Relaxed crystal structures

KAuF6 (R-3m), relaxed in r2SCAN:
{"group": "R-3m", "cell": {"a": 7.603, "c": 7.253}, "sites": [["K", "3a", 0, 0, 0], ["Au", "3b", 0, 0, 0.5], ["F", "18h", 0.1156, 0.8844, 0.659]]}

LaIrF6 (R-3m), relaxed in r2SCAN:
{"group": "R-3m", "cell": {"a": 6.997, "c": 7.189}, "sites": [["La", "3a", 0, 0, 0], ["Ir", "3b", 0, 0, 0.5], ["F", "18h", 0.1208, 0.8792, 0.6884]]}

BiIrF6 (R-3m), relaxed in r2SCAN:
{"group": "R-3m", "cell": {"a": 6.878, "c": 7.184}, "sites": [["Bi", "3a", 0, 0, 0], ["Ir", "3b", 0, 0, 0.5], ["F", "18h", 0.1209, 0.8791, 0.6901]]}

TlAuF6 (R-3m), relaxed in r2SCAN:
{"group": "R-3m", "cell": {"a": 7.647, "c": 7.572}, "sites": [["Tl", "3a", 0, 0, 0], ["Au", "3b", 0, 0, 0.5], ["F", "18h", 0.1163, 0.8837, 0.6504]]}

HgPtF6 (R-3m), relaxed in r2SCAN:
{"group": "R-3m", "cell": {"a": 7.085, "c": 6.908}, "sites": [["Hg", "3a", 0, 0, 0], ["Pt", "3b", 0, 0, 0.5], ["F", "18h", 0.1191, 0.8809, 0.6827]]}
